Relaxed structures from a DFT study of Mo(NH)I3 adsorbed on Mo/N-terminated β-Mo2N(001)

They can include metastable forms and reference structures, such as a clean host or a free molecule. Learned potentials proposed many of the starting structures, and made any amorphous part.

A slab (HI3Mo73N37), relaxed in rev-vdW-DF2 with the first 72 atoms held:
114
Lattice="12.0037 0 0 -3.0009 9.0027 0 0 0 25" pbc="T T F"
Mo 1.511 1.5 6
Mo 7.512 1.5 6
Mo -1.49 4.501 6
Mo 4.511 4.501 6
Mo 1.51 7.502 6
Mo 7.512 7.502 6
N 0.01 0 6.094
N 6.012 0 6.094
N 3.011 3.001 6.094
N 9.013 3.001 6.094
N 0.01 6.002 6.094
N 6.012 6.002 6.094
Mo 4.511 1.5 6.189
Mo 10.513 1.5 6.189
Mo 1.511 4.501 6.189
Mo 7.512 4.501 6.189
Mo -1.49 7.502 6.189
Mo 4.511 7.502 6.189
Mo 3.011 0 7.997
Mo 9.013 0 7.997
Mo 0.01 3.001 7.997
Mo 6.012 3.001 7.997
Mo 3.011 6.002 7.997
Mo 9.013 6.002 7.997
N 1.511 1.5 8.091
N 7.512 1.5 8.091
N -1.49 4.501 8.091
N 4.511 4.501 8.091
N 1.51 7.502 8.091
N 7.512 7.502 8.091
Mo 0.01 0 8.185
Mo 6.012 0 8.185
Mo 3.011 3.001 8.185
Mo 9.013 3.001 8.185
Mo 0.01 6.002 8.185
Mo 6.012 6.002 8.185
Mo 4.511 1.5 9.993
Mo 10.513 1.5 9.993
Mo 1.511 4.501 9.993
Mo 7.512 4.501 9.993
Mo -1.49 7.502 9.993
Mo 4.511 7.502 9.993
N 3.011 0 10.088
N 9.013 0 10.088
N 0.01 3.001 10.088
N 6.012 3.001 10.088
N 3.011 6.002 10.088
N 9.013 6.002 10.088
Mo 1.511 1.5 10.182
Mo 7.512 1.5 10.182
Mo -1.49 4.501 10.182
Mo 4.511 4.501 10.182
Mo 1.51 7.502 10.182
Mo 7.512 7.502 10.182
Mo 0.01 0 11.99
Mo 6.012 0 11.99
Mo 3.011 3.001 11.99
Mo 9.013 3.001 11.99
Mo 0.01 6.002 11.99
Mo 6.012 6.002 11.99
N 4.511 1.5 12.084
N 10.513 1.5 12.084
N 1.511 4.501 12.084
N 7.512 4.501 12.084
N -1.49 7.502 12.084
N 4.511 7.502 12.084
Mo 3.011 0 12.178
Mo 9.013 0 12.178
Mo 0.01 3.001 12.178
Mo 6.012 3.001 12.178
Mo 3.011 6.002 12.178
Mo 9.013 6.002 12.178
N 6.007 0 14.028
N 3.003 3.001 14.028
N -0.001 6.018 14.04
N 0.01 0.005 14.056
Mo 1.491 1.531 14.094
Mo 7.475 1.515 14.139
N 9.017 3.004 14.055
Mo 4.519 4.458 14.143
N 6.013 5.997 14.058
Mo 1.527 7.493 14.057
Mo 4.546 1.513 14.248
Mo 1.488 4.521 14.245
Mo 7.524 4.519 14.231
Mo 10.49 4.52 14.168
Mo -1.573 7.432 14.214
Mo 7.535 7.477 14.174
Mo 10.529 1.527 14.271
Mo 4.508 7.483 14.26
Mo 9.04 0.014 15.966
Mo 0.021 3.02 15.99
Mo 3.015 6.033 15.959
Mo 9.053 6.046 16.003
Mo 3.023 3.003 16.08
Mo 5.97 2.976 16.075
Mo 8.934 3.033 16.083
Mo -0.044 6.006 16.059
Mo 6.04 5.957 16.076
Mo 8.993 8.96 16.077
Mo 6.017 0.03 16.17
Mo 3.115 0.112 16.214
N 1.44 1.516 16.191
N 7.547 1.47 16.236
N 4.481 4.54 16.235
N 1.501 7.456 16.166
N 10.49 4.468 16.284
N 7.474 7.489 16.302
Mo 4.285 1.257 17.977
N 5.793 0.121 18.168
I -1.537 7.434 18.239
I 7.303 4.255 18.317
I 2.605 3.229 18.909
H 3.419 8.947 18.96

A slab (HI3Mo73N37), relaxed in rev-vdW-DF2 with the first 72 atoms held:
114
Lattice="12.0037 0 0 -3.0009 9.0027 0 0 0 25" pbc="T T F"
Mo 1.511 1.5 6
Mo 7.512 1.5 6
Mo -1.49 4.501 6
Mo 4.511 4.501 6
Mo 1.51 7.502 6
Mo 7.512 7.502 6
N 0.01 0 6.094
N 6.012 0 6.094
N 3.011 3.001 6.094
N 9.013 3.001 6.094
N 0.01 6.002 6.094
N 6.012 6.002 6.094
Mo 4.511 1.5 6.189
Mo 10.513 1.5 6.189
Mo 1.511 4.501 6.189
Mo 7.512 4.501 6.189
Mo -1.49 7.502 6.189
Mo 4.511 7.502 6.189
Mo 3.011 0 7.997
Mo 9.013 0 7.997
Mo 0.01 3.001 7.997
Mo 6.012 3.001 7.997
Mo 3.011 6.002 7.997
Mo 9.013 6.002 7.997
N 1.511 1.5 8.091
N 7.512 1.5 8.091
N -1.49 4.501 8.091
N 4.511 4.501 8.091
N 1.51 7.502 8.091
N 7.512 7.502 8.091
Mo 0.01 0 8.185
Mo 6.012 0 8.185
Mo 3.011 3.001 8.185
Mo 9.013 3.001 8.185
Mo 0.01 6.002 8.185
Mo 6.012 6.002 8.185
Mo 4.511 1.5 9.993
Mo 10.513 1.5 9.993
Mo 1.511 4.501 9.993
Mo 7.512 4.501 9.993
Mo -1.49 7.502 9.993
Mo 4.511 7.502 9.993
N 3.011 0 10.088
N 9.013 0 10.088
N 0.01 3.001 10.088
N 6.012 3.001 10.088
N 3.011 6.002 10.088
N 9.013 6.002 10.088
Mo 1.511 1.5 10.182
Mo 7.512 1.5 10.182
Mo -1.49 4.501 10.182
Mo 4.511 4.501 10.182
Mo 1.51 7.502 10.182
Mo 7.512 7.502 10.182
Mo 0.01 0 11.99
Mo 6.012 0 11.99
Mo 3.011 3.001 11.99
Mo 9.013 3.001 11.99
Mo 0.01 6.002 11.99
Mo 6.012 6.002 11.99
N 4.511 1.5 12.084
N 10.513 1.5 12.084
N 1.511 4.501 12.084
N 7.512 4.501 12.084
N -1.49 7.502 12.084
N 4.511 7.502 12.084
Mo 3.011 0 12.178
Mo 9.013 0 12.178
Mo 0.01 3.001 12.178
Mo 6.012 3.001 12.178
Mo 3.011 6.002 12.178
Mo 9.013 6.002 12.178
N 9.006 3.012 14.038
N 0.023 5.99 14.05
N -2.98 8.996 14.036
Mo 1.518 1.472 14.118
Mo 7.526 1.507 14.12
N 3.014 2.998 14.057
Mo 10.487 4.498 14.123
N 5.995 6.011 14.052
Mo 7.514 7.525 14.123
N 3.008 9.001 14.055
Mo 10.51 1.495 14.224
Mo 4.505 4.502 14.173
Mo 1.521 7.5 14.171
Mo 4.479 7.477 14.249
Mo 4.505 1.488 14.278
Mo 1.557 4.539 14.251
Mo 7.509 4.53 14.262
Mo -1.492 7.476 14.257
Mo 9.024 0.024 16.04
Mo 6 3.002 15.983
Mo 0.024 6.019 16.04
Mo 2.994 5.984 15.979
Mo 5.985 5.992 16.05
Mo 9.01 5.995 15.976
Mo 0.006 8.99 15.99
Mo 11.959 0.028 16.104
Mo -0.022 2.956 16.126
Mo 3.039 3.016 16.052
Mo 9.057 2.957 16.108
Mo 2.988 8.98 16.059
N 1.573 1.478 16.217
N 7.447 1.515 16.193
N -1.493 4.548 16.23
N 7.508 7.454 16.203
N 4.497 4.514 16.364
N 1.518 7.484 16.361
Mo 10.523 1.516 18.1
N -0.149 2.832 18.118
I 5.518 8.5 18.739
I 8.532 3.417 18.838
I -2.554 8.538 18.839
H 0.346 3.294 18.892

A slab (HI3Mo73N37), relaxed in rev-vdW-DF2 with the first 72 atoms held:
114
Lattice="12.0037 0 0 -3.0009 9.0027 0 0 0 25" pbc="T T F"
Mo 1.511 1.5 6
Mo 7.512 1.5 6
Mo -1.49 4.501 6
Mo 4.511 4.501 6
Mo 1.51 7.502 6
Mo 7.512 7.502 6
N 0.01 0 6.094
N 6.012 0 6.094
N 3.011 3.001 6.094
N 9.013 3.001 6.094
N 0.01 6.002 6.094
N 6.012 6.002 6.094
Mo 4.511 1.5 6.188
Mo 10.513 1.5 6.188
Mo 1.511 4.501 6.188
Mo 7.512 4.501 6.188
Mo -1.49 7.502 6.188
Mo 4.511 7.502 6.188
Mo 3.011 0 7.997
Mo 9.013 0 7.997
Mo 0.01 3.001 7.997
Mo 6.012 3.001 7.997
Mo 3.011 6.002 7.997
Mo 9.013 6.002 7.997
N 1.511 1.5 8.091
N 7.512 1.5 8.091
N -1.49 4.501 8.091
N 4.511 4.501 8.091
N 1.51 7.502 8.091
N 7.512 7.502 8.091
Mo 0.01 0 8.185
Mo 6.012 0 8.185
Mo 3.011 3.001 8.185
Mo 9.013 3.001 8.185
Mo 0.01 6.002 8.185
Mo 6.012 6.002 8.185
Mo 4.511 1.5 9.993
Mo 10.513 1.5 9.993
Mo 1.511 4.501 9.993
Mo 7.512 4.501 9.993
Mo -1.49 7.502 9.993
Mo 4.511 7.502 9.993
N 3.011 0 10.088
N 9.013 0 10.088
N 0.01 3.001 10.088
N 6.012 3.001 10.088
N 3.011 6.002 10.088
N 9.013 6.002 10.088
Mo 1.511 1.5 10.182
Mo 7.512 1.5 10.182
Mo -1.49 4.501 10.182
Mo 4.511 4.501 10.182
Mo 1.51 7.502 10.182
Mo 7.512 7.502 10.182
Mo 0.01 0 11.99
Mo 6.012 0 11.99
Mo 3.011 3.001 11.99
Mo 9.013 3.001 11.99
Mo 0.01 6.002 11.99
Mo 6.012 6.002 11.99
N 4.511 1.5 12.084
N 10.513 1.5 12.084
N 1.511 4.501 12.084
N 7.512 4.501 12.084
N -1.49 7.502 12.084
N 4.511 7.502 12.084
Mo 3.011 0 12.178
Mo 9.013 0 12.178
Mo 0.01 3.001 12.178
Mo 6.012 3.001 12.178
Mo 3.011 6.002 12.178
Mo 9.013 6.002 12.178
Mo 10.509 4.474 13.861
N 3.02 2.987 14.023
N 6.001 6.018 14.045
Mo 1.582 1.447 14.099
N 8.993 3.007 14.072
Mo 4.505 4.505 14.06
N -0.003 5.986 14.1
N -3 9.001 14.052
N 2.999 8.987 14.074
Mo 7.519 1.461 14.152
Mo 7.482 4.473 14.243
Mo 1.539 4.552 14.246
Mo 1.492 7.486 14.2
Mo 7.466 7.531 14.194
Mo 4.471 1.481 14.277
Mo 10.457 1.482 14.255
Mo -1.469 7.548 14.27
Mo 4.542 7.514 14.29
Mo 0.036 3.014 15.939
N -1.5 4.517 15.855
Mo 3.014 0.01 16.008
Mo 9.046 0.061 16.043
Mo 6.049 3.066 15.988
Mo 2.975 5.958 16.016
Mo 9.133 6.066 16.012
Mo 5.99 0.007 16.058
Mo 11.951 0.072 16.079
Mo 8.898 2.979 16.11
Mo 2.898 3.057 16.067
N 4.511 4.514 16.112
Mo 6.14 5.966 16.089
Mo 0.036 6.103 16.144
N 1.531 1.462 16.266
N 7.463 1.468 16.333
N 7.518 7.539 16.324
N 1.541 7.555 16.388
N -1.475 6.08 17.661
Mo -1.307 3.994 17.789
I 6.743 4.402 18.44
H -1.538 6.747 18.439
I 10.601 1.213 18.509
I 2.284 4.533 18.467

A slab (HI3Mo73N37), relaxed in rev-vdW-DF2 with the first 72 atoms held:
114
Lattice="12.0037 0 0 -3.0009 9.0027 0 0 0 25" pbc="T T F"
Mo 1.511 1.5 6
Mo 7.512 1.5 6
Mo -1.49 4.501 6
Mo 4.511 4.501 6
Mo 1.51 7.502 6
Mo 7.512 7.502 6
N 0.01 0 6.094
N 6.012 0 6.094
N 3.011 3.001 6.094
N 9.013 3.001 6.094
N 0.01 6.002 6.094
N 6.012 6.002 6.094
Mo 4.511 1.5 6.188
Mo 10.513 1.5 6.188
Mo 1.511 4.501 6.188
Mo 7.512 4.501 6.188
Mo -1.49 7.502 6.188
Mo 4.511 7.502 6.188
Mo 3.011 0 7.997
Mo 9.013 0 7.997
Mo 0.01 3.001 7.997
Mo 6.012 3.001 7.997
Mo 3.011 6.002 7.997
Mo 9.013 6.002 7.997
N 1.511 1.5 8.091
N 7.512 1.5 8.091
N -1.49 4.501 8.091
N 4.511 4.501 8.091
N 1.51 7.502 8.091
N 7.512 7.502 8.091
Mo 0.01 0 8.185
Mo 6.012 0 8.185
Mo 3.011 3.001 8.185
Mo 9.013 3.001 8.185
Mo 0.01 6.002 8.185
Mo 6.012 6.002 8.185
Mo 4.511 1.5 9.993
Mo 10.513 1.5 9.993
Mo 1.511 4.501 9.993
Mo 7.512 4.501 9.993
Mo -1.49 7.502 9.993
Mo 4.511 7.502 9.993
N 3.011 0 10.088
N 9.013 0 10.088
N 0.01 3.001 10.088
N 6.012 3.001 10.088
N 3.011 6.002 10.088
N 9.013 6.002 10.088
Mo 1.511 1.5 10.182
Mo 7.512 1.5 10.182
Mo -1.49 4.501 10.182
Mo 4.511 4.501 10.182
Mo 1.51 7.502 10.182
Mo 7.512 7.502 10.182
Mo 0.01 0 11.99
Mo 6.012 0 11.99
Mo 3.011 3.001 11.99
Mo 9.013 3.001 11.99
Mo 0.01 6.002 11.99
Mo 6.012 6.002 11.99
N 4.511 1.5 12.084
N 10.513 1.5 12.084
N 1.511 4.501 12.084
N 7.512 4.501 12.084
N -1.49 7.502 12.084
N 4.511 7.502 12.084
Mo 3.011 0 12.178
Mo 9.013 0 12.178
Mo 0.01 3.001 12.178
Mo 6.012 3.001 12.178
Mo 3.011 6.002 12.178
Mo 9.013 6.002 12.178
Mo 7.508 7.476 13.861
N 6.001 0.016 14.045
N 0.019 5.987 14.023
N 2.999 2.986 14.074
N 9.003 2.999 14.052
Mo -1.419 4.448 14.1
N 5.992 6.009 14.071
Mo 1.505 7.505 14.059
N 9 8.987 14.101
Mo 1.492 1.485 14.2
Mo 7.465 1.529 14.194
Mo 4.518 4.463 14.152
Mo 4.481 7.474 14.244
Mo -1.462 7.554 14.246
Mo 4.542 1.512 14.291
Mo 10.535 1.546 14.271
Mo 1.47 4.482 14.277
Mo 7.456 4.482 14.254
Mo 9.039 6.014 15.938
N 7.502 7.518 15.855
Mo 9.133 0.064 16.013
Mo 0.013 3.01 16.008
Mo 6.046 3.063 16.044
Mo 3.049 6.067 15.988
Mo -0.027 8.959 16.016
Mo 0.036 0.101 16.144
Mo 2.989 3.009 16.058
Mo 8.95 3.073 16.079
Mo 5.898 5.981 16.109
Mo -0.104 6.058 16.067
N 1.509 7.515 16.111
Mo 3.138 8.967 16.09
N 7.518 1.536 16.324
N -1.47 4.463 16.267
N 4.462 4.471 16.333
N 1.54 1.554 16.388
N 10.529 0.077 17.661
Mo 7.697 6.994 17.79
H 10.464 0.744 18.438
I 3.728 7.406 18.443
I 7.596 4.213 18.508
I -0.72 7.533 18.466

A slab (HI3Mo73N37), relaxed in rev-vdW-DF2 with the first 72 atoms held:
114
Lattice="12.0037 0 0 -3.0009 9.0027 0 0 0 25" pbc="T T F"
Mo 1.511 1.5 6
Mo 7.512 1.5 6
Mo -1.49 4.501 6
Mo 4.511 4.501 6
Mo 1.51 7.502 6
Mo 7.512 7.502 6
N 0.01 0 6.094
N 6.012 0 6.094
N 3.011 3.001 6.094
N 9.013 3.001 6.094
N 0.01 6.002 6.094
N 6.012 6.002 6.094
Mo 4.511 1.5 6.189
Mo 10.513 1.5 6.189
Mo 1.511 4.501 6.189
Mo 7.512 4.501 6.189
Mo -1.49 7.502 6.189
Mo 4.511 7.502 6.189
Mo 3.011 0 7.997
Mo 9.013 0 7.997
Mo 0.01 3.001 7.997
Mo 6.012 3.001 7.997
Mo 3.011 6.002 7.997
Mo 9.013 6.002 7.997
N 1.511 1.5 8.091
N 7.512 1.5 8.091
N -1.49 4.501 8.091
N 4.511 4.501 8.091
N 1.51 7.502 8.091
N 7.512 7.502 8.091
Mo 0.01 0 8.185
Mo 6.012 0 8.185
Mo 3.011 3.001 8.185
Mo 9.013 3.001 8.185
Mo 0.01 6.002 8.185
Mo 6.012 6.002 8.185
Mo 4.511 1.5 9.993
Mo 10.513 1.5 9.993
Mo 1.511 4.501 9.993
Mo 7.512 4.501 9.993
Mo -1.49 7.502 9.993
Mo 4.511 7.502 9.993
N 3.011 0 10.088
N 9.013 0 10.088
N 0.01 3.001 10.088
N 6.012 3.001 10.088
N 3.011 6.002 10.088
N 9.013 6.002 10.088
Mo 1.511 1.5 10.182
Mo 7.512 1.5 10.182
Mo -1.49 4.501 10.182
Mo 4.511 4.501 10.182
Mo 1.51 7.502 10.182
Mo 7.512 7.502 10.182
Mo 0.01 0 11.99
Mo 6.012 0 11.99
Mo 3.011 3.001 11.99
Mo 9.013 3.001 11.99
Mo 0.01 6.002 11.99
Mo 6.012 6.002 11.99
N 4.511 1.5 12.084
N 10.513 1.5 12.084
N 1.511 4.501 12.084
N 7.512 4.501 12.084
N -1.49 7.502 12.084
N 4.511 7.502 12.084
Mo 3.011 0 12.178
Mo 9.013 0 12.178
Mo 0.01 3.001 12.178
Mo 6.012 3.001 12.178
Mo 3.011 6.002 12.178
Mo 9.013 6.002 12.178
Mo 1.488 1.538 13.938
N 3.024 3.002 14.045
N 0.016 5.994 14.043
Mo 1.546 7.465 13.996
N 0.031 0.02 14.114
N 9.007 3.009 14.068
N 6.022 6.007 14.065
N 3.007 9.001 14.052
Mo 7.469 1.528 14.182
Mo 4.6 1.58 14.208
Mo -1.476 4.537 14.191
Mo 4.519 4.474 14.19
Mo 7.466 4.465 14.248
Mo -1.534 7.449 14.227
Mo 7.544 7.526 14.163
Mo 10.529 1.51 14.264
Mo 1.514 4.485 14.275
Mo 4.492 7.501 14.265
Mo 8.942 0.007 15.967
N 1.53 1.53 15.98
Mo 0.005 2.931 15.987
Mo 6.008 3.005 16.004
Mo 2.994 5.988 15.976
Mo 9.031 6.054 16.033
Mo 6.039 0.092 16.075
Mo 3.104 2.999 16.064
Mo 9.046 3.019 16.051
Mo -0.008 5.993 16.109
Mo 5.956 6.013 16.05
N 1.598 7.487 16.073
Mo -0.035 8.924 16.099
Mo 9.002 8.862 16.192
N -1.495 4.505 16.335
N 7.328 7.506 16.273
N 7.546 1.571 16.357
N 4.531 4.514 16.358
N 9.47 7.25 17.672
Mo -0.922 8.313 18.127
I 4.335 1.368 18.349
H 8.734 7.247 18.399
I -0.038 1.424 18.634
I 0.592 6.155 18.903
